Relaxed surfaces of TaZn10Al11Cu2Pd24 (P-3m1)

Miller indices refer to the conventional cell with roughly a = 8.6 Å, c = 10.5 Å. A slab's termination, or an adsorbate's site, needn't be the most stable one. Unless it was free, the lattice is the bulk crystal's, which may come from another functional.

A (11-20) slab with OH added as an adsorbate (22 Al, 4 Cu, 1 H, 1 O, 48 Pd, 2 Ta and 20 Zn atoms), relaxed in r2SCAN with the first 48 atoms held:
98
Lattice="10.5501 0 0 0 14.9232 0 0 0 21.4203" pbc="T T F"
Zn 3.526 1.232 6.14
Zn 0.02 3.704 6.139
Zn 10.53 11.22 6.139
Zn 7.024 13.691 6.14
Al 1.807 6.195 6.219
Zn 7.018 6.216 6.166
Zn 3.533 8.707 6.166
Al 8.743 8.728 6.219
Al 8.779 1.254 6.303
Al 5.306 3.725 6.283
Pd 4.393 6.182 6.335
Pd 9.696 6.225 6.312
Pd 0.854 8.698 6.312
Pd 6.157 8.741 6.335
Al 5.244 11.198 6.283
Al 1.771 13.669 6.303
Pd 0.89 1.229 6.372
Pd 6.157 1.254 6.374
Pd 2.673 3.732 6.352
Pd 7.926 3.727 6.35
Pd 2.624 11.196 6.35
Pd 7.877 11.191 6.352
Pd 4.393 13.67 6.374
Pd 9.66 13.694 6.372
Zn 0 0 8.412
Pd 2.657 0.027 8.412
Al 5.275 0 8.412
Al 1.807 2.487 8.412
Pd 4.404 2.487 8.412
Cu 7.075 2.487 8.412
Pd 9.717 2.487 8.412
Pd 6.136 4.946 8.412
Al 8.739 4.907 8.412
Pd 0.872 4.972 8.412
Zn 3.526 4.995 8.412
Ta 0 7.462 8.412
Pd 2.621 7.462 8.412
Zn 5.275 7.462 8.412
Pd 7.929 7.462 8.412
Zn 7.024 9.929 8.412
Al 1.811 10.016 8.412
Pd 4.414 9.977 8.412
Pd 9.678 9.952 8.412
Pd 0.833 12.436 8.412
Cu 3.475 12.436 8.412
Pd 6.146 12.436 8.412
Al 8.743 12.436 8.412
Pd 7.893 14.896 8.412
Pd 0.851 1.219 10.546
Zn 3.506 1.243 10.534
Pd 6.149 1.236 10.505
Al 8.774 1.243 10.507
Zn 0.004 3.714 10.526
Pd 2.638 3.732 10.494
Pd 7.909 3.72 10.531
Pd 4.384 6.201 10.537
Zn 7.011 6.218 10.522
Pd 9.658 6.192 10.541
Pd 0.893 8.731 10.541
Zn 3.54 8.704 10.522
Pd 6.167 8.722 10.537
Pd 2.642 11.203 10.531
Pd 7.913 11.191 10.494
Zn 10.546 11.209 10.526
Al 1.776 13.68 10.508
Pd 4.401 13.687 10.505
Zn 7.044 13.68 10.533
Pd 9.699 13.704 10.546
Al 5.281 3.722 10.553
Al 1.78 6.202 10.644
Al 8.771 8.721 10.644
Al 5.27 11.202 10.553
Pd 2.587 -0.001 12.582
Pd 7.963 0.001 12.581
Pd 4.382 2.478 12.566
Pd 9.665 2.454 12.568
Pd 0.776 4.934 12.614
Pd 6.145 4.977 12.586
Pd 7.888 7.398 12.612
Pd 2.663 7.525 12.612
Pd 4.405 9.945 12.586
Pd 9.774 9.989 12.614
Pd 6.169 12.445 12.566
Pd 0.886 12.468 12.568
Zn 5.275 0 12.736
Al 1.771 2.526 12.671
Al 8.72 4.943 12.746
Cu 3.461 4.965 12.667
Al 5.275 7.461 12.671
Al 1.831 9.979 12.745
Cu 7.09 9.958 12.667
Al 8.781 12.397 12.67
Zn 7.019 2.474 12.783
Zn 0 7.462 12.792
Zn 3.533 12.449 12.782
Ta -0.001 14.92 13.194
O 10.548 14.92 15.025
H 10.53 0.017 15.978

A (11-20) slab with N2 added as an adsorbate (22 Al, 4 Cu, 2 N, 48 Pd, 2 Ta and 20 Zn atoms), relaxed in r2SCAN with the first 48 atoms held:
98
Lattice="10.5501 0 0 0 14.9232 0 0 0 21.4203" pbc="T T F"
Zn 3.526 1.232 6.14
Zn 0.02 3.704 6.139
Zn 10.53 11.22 6.139
Zn 7.024 13.691 6.14
Al 1.807 6.195 6.219
Zn 7.018 6.216 6.166
Zn 3.533 8.707 6.166
Al 8.743 8.728 6.219
Al 8.779 1.254 6.303
Al 5.306 3.725 6.283
Pd 4.393 6.182 6.335
Pd 9.696 6.225 6.312
Pd 0.854 8.698 6.312
Pd 6.157 8.741 6.335
Al 5.244 11.198 6.283
Al 1.771 13.669 6.303
Pd 0.89 1.229 6.372
Pd 6.157 1.254 6.374
Pd 2.673 3.732 6.352
Pd 7.926 3.727 6.35
Pd 2.624 11.196 6.35
Pd 7.877 11.191 6.352
Pd 4.393 13.67 6.374
Pd 9.66 13.694 6.372
Zn 0 0 8.412
Pd 2.657 0.027 8.412
Al 5.275 0 8.412
Al 1.807 2.487 8.412
Pd 4.404 2.487 8.412
Cu 7.075 2.487 8.412
Pd 9.717 2.487 8.412
Pd 6.136 4.946 8.412
Al 8.739 4.907 8.412
Pd 0.872 4.972 8.412
Zn 3.526 4.995 8.412
Ta 0 7.462 8.412
Pd 2.621 7.462 8.412
Zn 5.275 7.462 8.412
Pd 7.929 7.462 8.412
Zn 7.024 9.929 8.412
Al 1.811 10.016 8.412
Pd 4.414 9.977 8.412
Pd 9.678 9.952 8.412
Pd 0.833 12.436 8.412
Cu 3.475 12.436 8.412
Pd 6.146 12.436 8.412
Al 8.743 12.436 8.412
Pd 7.893 14.896 8.412
Pd 0.853 1.223 10.542
Zn 3.508 1.244 10.531
Pd 6.142 1.241 10.509
Al 8.757 1.255 10.5
Zn 0.003 3.719 10.526
Pd 2.632 3.726 10.508
Pd 7.902 3.725 10.531
Pd 4.383 6.2 10.533
Zn 7.01 6.225 10.522
Pd 9.659 6.189 10.542
Pd 0.89 8.735 10.541
Zn 3.539 8.699 10.521
Pd 6.166 8.724 10.533
Pd 2.647 11.199 10.531
Pd 7.917 11.198 10.509
Zn 10.546 11.205 10.526
Al 1.793 13.668 10.5
Pd 4.407 13.683 10.509
Zn 7.041 13.68 10.531
Pd 9.696 13.701 10.542
Al 5.274 3.724 10.556
Al 1.778 6.199 10.645
Al 8.771 8.725 10.645
Al 5.275 11.2 10.556
Pd 7.926 0.015 12.58
Pd 4.373 2.482 12.568
Pd 9.643 2.489 12.568
Pd 0.782 4.932 12.618
Pd 6.144 4.987 12.585
Pd 7.888 7.408 12.612
Pd 2.66 7.517 12.612
Pd 4.404 9.937 12.585
Pd 9.766 9.992 12.618
Pd 0.905 12.436 12.568
Pd 6.174 12.442 12.568
Pd 2.621 14.91 12.58
Zn 5.274 0.001 12.75
Al 1.755 2.506 12.708
Cu 3.463 4.97 12.67
Al 5.274 7.462 12.67
Cu 7.085 9.955 12.67
Al 8.793 12.419 12.708
Zn 7.004 2.487 12.791
Al 8.713 4.961 12.751
Zn -0.001 7.462 12.794
Al 1.835 9.964 12.751
Zn 3.544 12.437 12.791
Ta 10.549 0.001 12.876
N 10.545 0.003 15.002
N 10.546 0.002 16.114

A (11-20) slab with N2 added as an adsorbate (22 Al, 4 Cu, 2 N, 48 Pd, 2 Ta and 20 Zn atoms), relaxed in r2SCAN with the first 48 atoms held:
98
Lattice="10.5501 0 0 0 14.9232 0 0 0 21.4203" pbc="T T F"
Zn 3.526 1.232 6.14
Zn 0.02 3.704 6.139
Zn 10.53 11.22 6.139
Zn 7.024 13.691 6.14
Al 1.807 6.195 6.219
Zn 7.018 6.216 6.166
Zn 3.533 8.707 6.166
Al 8.743 8.728 6.219
Al 8.779 1.254 6.303
Al 5.306 3.725 6.283
Pd 4.393 6.182 6.335
Pd 9.696 6.225 6.312
Pd 0.854 8.698 6.312
Pd 6.157 8.741 6.335
Al 5.244 11.198 6.283
Al 1.771 13.669 6.303
Pd 0.89 1.229 6.372
Pd 6.157 1.254 6.374
Pd 2.673 3.732 6.352
Pd 7.926 3.727 6.35
Pd 2.624 11.196 6.35
Pd 7.877 11.191 6.352
Pd 4.393 13.67 6.374
Pd 9.66 13.694 6.372
Zn 0 0 8.412
Pd 2.657 0.027 8.412
Al 5.275 0 8.412
Al 1.807 2.487 8.412
Pd 4.404 2.487 8.412
Cu 7.075 2.487 8.412
Pd 9.717 2.487 8.412
Pd 6.136 4.946 8.412
Al 8.739 4.907 8.412
Pd 0.872 4.972 8.412
Zn 3.526 4.995 8.412
Ta 0 7.462 8.412
Pd 2.621 7.462 8.412
Zn 5.275 7.462 8.412
Pd 7.929 7.462 8.412
Zn 7.024 9.929 8.412
Al 1.811 10.016 8.412
Pd 4.414 9.977 8.412
Pd 9.678 9.952 8.412
Pd 0.833 12.436 8.412
Cu 3.475 12.436 8.412
Pd 6.146 12.436 8.412
Al 8.743 12.436 8.412
Pd 7.893 14.896 8.412
Zn 3.516 1.244 10.512
Pd 6.152 1.241 10.5
Al 8.779 1.238 10.501
Zn 0 3.724 10.513
Pd 2.626 3.722 10.525
Al 5.27 3.726 10.542
Pd 7.877 3.738 10.506
Pd 4.375 6.194 10.543
Zn 7.007 6.225 10.521
Pd 9.66 6.201 10.544
Pd 0.891 8.736 10.541
Zn 3.539 8.701 10.518
Pd 6.166 8.715 10.538
Zn 0.005 11.209 10.529
Pd 2.654 11.195 10.53
Pd 7.919 11.187 10.506
Al 1.771 13.67 10.494
Pd 4.431 13.662 10.486
Zn 7.056 13.681 10.536
Pd 9.699 13.695 10.534
Pd 0.863 1.236 10.59
Al 1.782 6.206 10.628
Al 8.775 8.727 10.649
Al 5.284 11.192 10.558
Pd 9.56 2.549 12.503
Pd 2.719 14.833 12.494
Pd 7.979 0.01 12.584
Pd 4.36 2.484 12.551
Pd 0.787 4.939 12.601
Pd 6.13 4.984 12.584
Pd 7.879 7.407 12.612
Pd 2.655 7.517 12.605
Pd 4.417 9.924 12.586
Pd 9.784 9.999 12.623
Pd 6.193 12.443 12.573
Pd 0.908 12.46 12.575
Cu 3.452 4.961 12.688
Al 8.696 4.974 12.736
Al 5.265 7.449 12.681
Cu 7.097 9.958 12.672
Al 8.807 12.416 12.7
Zn 5.326 14.922 12.729
Al 1.732 2.492 12.848
Zn 6.975 2.473 12.781
Zn 10.545 7.464 12.79
Al 1.841 9.971 12.753
Zn 3.563 12.399 12.792
Ta 0.045 0.029 13.102
N 1.029 1.411 14.25
N 0.462 0.591 15.005

A (01-12) slab with OH added as an adsorbate (22 Al, 4 Cu, 1 H, 1 O, 48 Pd, 2 Ta and 20 Zn atoms), relaxed in r2SCAN with the first 48 atoms held:
98
Lattice="8.6159 0 0 0 18.2759 0 0 0 21.4629" pbc="T T F"
Zn 2.148 3.02 6.14
Zn 6.468 3.02 6.14
Al 2.109 6.091 6.231
Al 6.507 6.091 6.231
Zn 2.15 9.171 6.159
Zn 6.466 9.171 6.159
Zn 2.145 15.224 6.165
Zn 6.47 15.224 6.165
Pd 0 4.577 6.348
Pd 4.308 4.57 6.33
Pd 4.308 7.591 6.313
Pd 4.308 10.661 6.347
Al 2.172 12.183 6.294
Al 6.444 12.183 6.294
Pd 0 13.664 6.342
Al 2.16 18.269 6.275
Al 6.456 18.269 6.275
Pd 0 1.488 6.352
Pd 4.308 1.504 6.353
Pd 0 7.632 6.374
Pd 0 10.68 6.378
Pd 4.308 13.711 6.378
Pd 0 16.774 6.356
Pd 4.308 16.773 6.381
Pd 2.13 1.524 8.392
Pd 6.486 1.524 8.392
Al 0 3.019 8.376
Al 4.308 2.962 8.412
Pd 2.151 4.573 8.422
Pd 6.464 4.573 8.422
Zn 0 6.093 8.416
Ta 4.308 6.093 8.416
Pd 2.151 7.613 8.409
Pd 6.464 7.613 8.409
Al 4.308 9.224 8.42
Pd 2.13 10.662 8.439
Pd 6.486 10.662 8.439
Zn 0 12.206 8.411
Cu 4.308 12.161 8.382
Pd 2.178 13.707 8.439
Pd 6.438 13.707 8.439
Zn 0 15.231 8.416
Al 4.308 15.231 8.416
Pd 2.178 16.755 8.393
Pd 6.438 16.755 8.393
Zn 0 18.255 8.42
Cu 4.308 0.025 8.45
Al 0 9.167 8.456
Pd 0 1.473 10.549
Pd 4.308 1.532 10.532
Zn 2.136 3.019 10.516
Zn 6.48 3.019 10.516
Pd 0 4.54 10.482
Pd 4.308 4.536 10.543
Pd 0 7.624 10.516
Pd 4.308 7.633 10.542
Zn 2.152 9.153 10.549
Zn 6.464 9.153 10.549
Pd 0 10.701 10.524
Pd 4.308 10.7 10.526
Pd 0 13.686 10.524
Pd 4.308 13.72 10.519
Zn 2.12 15.239 10.504
Zn 6.496 15.239 10.504
Pd 4.308 16.708 10.52
Al 2.178 18.261 10.513
Al 6.439 18.261 10.512
Al 2.12 6.081 10.634
Al 6.496 6.082 10.634
Al 2.17 12.208 10.556
Al 6.446 12.208 10.556
Pd 0 16.802 10.577
Pd 2.138 1.479 12.569
Pd 6.477 1.479 12.569
Pd 2.185 4.475 12.598
Pd 6.431 4.475 12.598
Cu 0 6.046 12.639
Pd 2.138 7.647 12.59
Pd 6.478 7.647 12.59
Pd 2.141 10.69 12.573
Pd 6.475 10.689 12.573
Pd 2.176 13.769 12.586
Pd 6.44 13.769 12.587
Pd 2.151 16.755 12.575
Pd 6.465 16.755 12.575
Al 0 3.068 12.666
Al 0 9.17 12.652
Cu 0 12.226 12.691
Al 0.001 15.187 12.678
Al 4.308 15.211 12.713
Al 4.307 2.989 12.767
Zn 4.308 6.096 12.779
Zn 4.308 9.186 12.772
Zn 4.308 12.197 12.782
Zn 4.308 18.263 12.803
Ta 0 18.233 13.154
O 8.614 18.241 15.001
H 8.61 17.742 15.817

A (01-12) slab (22 Al, 4 Cu, 48 Pd, 2 Ta and 20 Zn atoms), relaxed in r2SCAN with the first 48 atoms held:
96
Lattice="8.6159 0 0 0 18.2759 0 0 0 21.4629" pbc="T T F"
Zn 2.148 3.02 6.14
Zn 6.468 3.02 6.14
Al 2.109 6.091 6.231
Al 6.507 6.091 6.231
Zn 2.15 9.171 6.159
Zn 6.466 9.171 6.159
Zn 2.145 15.224 6.165
Zn 6.47 15.224 6.165
Pd 0 4.577 6.348
Pd 4.308 4.57 6.33
Pd 4.308 7.591 6.313
Pd 4.308 10.661 6.347
Al 2.172 12.183 6.294
Al 6.444 12.183 6.294
Pd 0 13.664 6.342
Al 2.16 18.269 6.275
Al 6.456 18.269 6.275
Pd 0 1.488 6.352
Pd 4.308 1.504 6.353
Pd 0 7.632 6.374
Pd 0 10.68 6.378
Pd 4.308 13.711 6.378
Pd 0 16.774 6.356
Pd 4.308 16.773 6.381
Pd 2.13 1.524 8.392
Pd 6.486 1.524 8.392
Al 0 3.019 8.376
Al 4.308 2.962 8.412
Pd 2.151 4.573 8.422
Pd 6.464 4.573 8.422
Zn 0 6.093 8.416
Ta 4.308 6.093 8.416
Pd 2.151 7.613 8.409
Pd 6.464 7.613 8.409
Al 4.308 9.224 8.42
Pd 2.13 10.662 8.439
Pd 6.486 10.662 8.439
Zn 0 12.206 8.411
Cu 4.308 12.161 8.382
Pd 2.178 13.707 8.439
Pd 6.438 13.707 8.439
Zn 0 15.231 8.416
Al 4.308 15.231 8.416
Pd 2.178 16.755 8.393
Pd 6.438 16.755 8.393
Zn 0 18.255 8.42
Cu 4.308 0.025 8.45
Al 0 9.167 8.456
Pd 4.308 1.538 10.541
Zn 2.136 3.025 10.52
Zn 6.48 3.024 10.52
Pd 0 4.535 10.494
Pd 0 7.626 10.509
Pd 4.308 7.633 10.541
Zn 2.15 9.154 10.547
Zn 6.466 9.154 10.547
Pd 0 10.704 10.522
Pd 4.308 10.696 10.524
Pd 0 13.695 10.534
Pd 4.308 13.713 10.523
Zn 2.125 15.234 10.509
Zn 6.491 15.234 10.509
Pd 4.308 16.703 10.527
Al 2.213 18.26 10.508
Al 6.404 18.261 10.508
Pd 0 1.466 10.551
Pd 4.308 4.541 10.551
Al 2.117 6.082 10.635
Al 6.499 6.083 10.634
Al 2.167 12.207 10.555
Al 6.449 12.207 10.555
Pd 0 16.796 10.56
Pd 2.158 1.498 12.585
Pd 6.457 1.498 12.585
Pd 2.178 4.484 12.605
Pd 6.437 4.484 12.604
Cu 0 6.062 12.639
Pd 2.14 7.649 12.59
Pd 6.476 7.649 12.59
Al 0 9.167 12.649
Pd 2.142 10.687 12.572
Pd 6.475 10.687 12.572
Pd 2.171 13.762 12.59
Pd 6.445 13.763 12.591
Pd 2.167 16.745 12.59
Pd 6.449 16.745 12.59
Al 0 3.07 12.719
Cu 0 12.216 12.691
Al 0.001 15.188 12.737
Al 4.308 15.19 12.717
Al 4.307 3.014 12.785
Zn 4.308 6.108 12.788
Zn 4.308 9.188 12.774
Zn 4.308 12.186 12.782
Ta 0 18.25 12.752
Zn 4.308 18.263 12.831

A (01-12) slab with N2 added as an adsorbate (22 Al, 4 Cu, 2 N, 48 Pd, 2 Ta and 20 Zn atoms), relaxed in r2SCAN with the first 48 atoms held:
98
Lattice="8.6159 0 0 0 18.2759 0 0 0 21.4629" pbc="T T F"
Zn 2.148 3.02 6.14
Zn 6.468 3.02 6.14
Al 2.109 6.091 6.231
Al 6.507 6.091 6.231
Zn 2.15 9.171 6.159
Zn 6.466 9.171 6.159
Zn 2.145 15.224 6.165
Zn 6.47 15.224 6.165
Pd 0 4.577 6.348
Pd 4.308 4.57 6.33
Pd 4.308 7.591 6.313
Pd 4.308 10.661 6.347
Al 2.172 12.183 6.294
Al 6.444 12.183 6.294
Pd 0 13.664 6.342
Al 2.16 18.269 6.275
Al 6.456 18.269 6.275
Pd 0 1.488 6.352
Pd 4.308 1.504 6.353
Pd 0 7.632 6.374
Pd 0 10.68 6.378
Pd 4.308 13.711 6.378
Pd 0 16.774 6.356
Pd 4.308 16.773 6.381
Pd 2.13 1.524 8.392
Pd 6.486 1.524 8.392
Al 0 3.019 8.376
Al 4.308 2.962 8.412
Pd 2.151 4.573 8.422
Pd 6.464 4.573 8.422
Zn 0 6.093 8.416
Ta 4.308 6.093 8.416
Pd 2.151 7.613 8.409
Pd 6.464 7.613 8.409
Al 4.308 9.224 8.42
Pd 2.13 10.662 8.439
Pd 6.486 10.662 8.439
Zn 0 12.206 8.411
Cu 4.308 12.161 8.382
Pd 2.178 13.707 8.439
Pd 6.438 13.707 8.439
Zn 0 15.231 8.416
Al 4.308 15.231 8.416
Pd 2.178 16.755 8.393
Pd 6.438 16.755 8.393
Zn 0 18.255 8.42
Cu 4.308 0.025 8.45
Al 0 9.167 8.456
Pd 0 1.478 10.549
Pd 4.308 1.533 10.539
Zn 2.136 3.026 10.519
Zn 6.48 3.026 10.519
Pd 0 4.542 10.496
Pd 4.308 4.543 10.549
Pd 0 7.627 10.509
Pd 4.308 7.634 10.541
Zn 2.152 9.153 10.549
Zn 6.464 9.153 10.549
Pd 0 10.7 10.52
Pd 4.308 10.695 10.525
Pd 0 13.687 10.535
Pd 4.308 13.711 10.52
Zn 2.124 15.234 10.508
Zn 6.492 15.234 10.508
Pd 4.308 16.708 10.524
Al 2.193 18.26 10.51
Al 6.423 18.26 10.51
Al 2.119 6.085 10.636
Al 6.497 6.085 10.636
Al 2.168 12.206 10.556
Al 6.448 12.206 10.556
Pd 0 16.789 10.561
Pd 2.165 1.496 12.578
Pd 6.45 1.497 12.577
Pd 2.177 4.485 12.604
Pd 6.439 4.485 12.604
Cu 0 6.064 12.641
Pd 2.139 7.65 12.593
Pd 6.477 7.65 12.593
Pd 2.142 10.687 12.574
Pd 6.474 10.687 12.574
Pd 2.169 13.762 12.589
Pd 6.447 13.762 12.589
Pd 2.174 16.749 12.583
Pd 6.441 16.749 12.583
Al 0 3.055 12.696
Al 0 9.168 12.652
Cu 0 12.214 12.692
Al 0 15.205 12.708
Al 4.308 15.193 12.702
Al 4.308 3.013 12.767
Zn 4.308 6.107 12.788
Zn 4.308 9.187 12.776
Zn 4.308 12.188 12.782
Zn 4.308 18.262 12.813
Ta 0 18.256 12.872
N 0.001 18.224 15.002
N 0.004 18.222 16.114

A (01-12) slab with N2 added as an adsorbate (22 Al, 4 Cu, 2 N, 48 Pd, 2 Ta and 20 Zn atoms), relaxed in r2SCAN with the first 48 atoms held:
98
Lattice="8.6159 0 0 0 18.2759 0 0 0 21.4629" pbc="T T F"
Zn 2.148 3.02 6.14
Zn 6.468 3.02 6.14
Al 2.109 6.091 6.231
Al 6.507 6.091 6.231
Zn 2.15 9.171 6.159
Zn 6.466 9.171 6.159
Zn 2.145 15.224 6.165
Zn 6.47 15.224 6.165
Pd 0 4.577 6.348
Pd 4.308 4.57 6.33
Pd 4.308 7.591 6.313
Pd 4.308 10.661 6.347
Al 2.172 12.183 6.294
Al 6.444 12.183 6.294
Pd 0 13.664 6.342
Al 2.16 18.269 6.275
Al 6.456 18.269 6.275
Pd 0 1.488 6.352
Pd 4.308 1.504 6.353
Pd 0 7.632 6.374
Pd 0 10.68 6.378
Pd 4.308 13.711 6.378
Pd 0 16.774 6.356
Pd 4.308 16.773 6.381
Pd 2.13 1.524 8.392
Pd 6.486 1.524 8.392
Al 0 3.019 8.376
Al 4.308 2.962 8.412
Pd 2.151 4.573 8.422
Pd 6.464 4.573 8.422
Zn 0 6.093 8.416
Ta 4.308 6.093 8.416
Pd 2.151 7.613 8.409
Pd 6.464 7.613 8.409
Al 4.308 9.224 8.42
Pd 2.13 10.662 8.439
Pd 6.486 10.662 8.439
Zn 0 12.206 8.411
Cu 4.308 12.161 8.382
Pd 2.178 13.707 8.439
Pd 6.438 13.707 8.439
Zn 0 15.231 8.416
Al 4.308 15.231 8.416
Pd 2.178 16.755 8.393
Pd 6.438 16.755 8.393
Zn 0 18.255 8.42
Cu 4.308 0.025 8.45
Al 0 9.167 8.456
Pd 4.307 1.53 10.529
Pd 8.615 1.482 10.546
Zn 2.136 3.02 10.518
Zn 6.478 3.02 10.518
Pd 4.307 4.535 10.545
Pd 8.615 4.545 10.488
Pd 4.307 7.636 10.542
Pd 8.615 7.632 10.516
Zn 2.152 9.152 10.549
Zn 6.462 9.152 10.549
Pd 4.307 10.699 10.525
Pd 8.615 10.71 10.532
Al 2.166 12.202 10.546
Al 6.448 12.202 10.545
Pd 4.307 13.702 10.51
Zn 2.124 15.228 10.496
Zn 6.489 15.229 10.496
Pd 4.307 16.713 10.474
Al 2.161 18.269 10.508
Al 6.453 18.268 10.508
Al 2.12 6.08 10.635
Al 6.494 6.08 10.636
Pd 8.615 13.695 10.558
Pd 8.615 16.769 10.613
Pd 2.274 16.75 12.512
Pd 6.339 16.75 12.512
Pd 2.135 1.486 12.578
Pd 6.478 1.486 12.578
Pd 2.182 4.476 12.602
Pd 6.431 4.476 12.602
Cu 8.614 6.047 12.64
Pd 2.133 7.647 12.591
Pd 6.479 7.647 12.591
Pd 2.145 10.689 12.571
Pd 6.467 10.689 12.571
Pd 2.15 13.756 12.577
Pd 6.463 13.757 12.577
Al 8.614 3.06 12.69
Al 8.614 9.18 12.66
Cu 8.614 12.212 12.719
Al 4.306 15.164 12.679
Zn 4.306 0.042 12.826
Al 4.306 2.997 12.779
Zn 4.306 6.1 12.779
Zn 4.306 9.18 12.771
Zn 4.306 12.206 12.783
Al 8.615 15.247 12.876
Ta 8.614 18.224 13.09
N -0.001 16.545 14.279
N 0 17.551 15.013
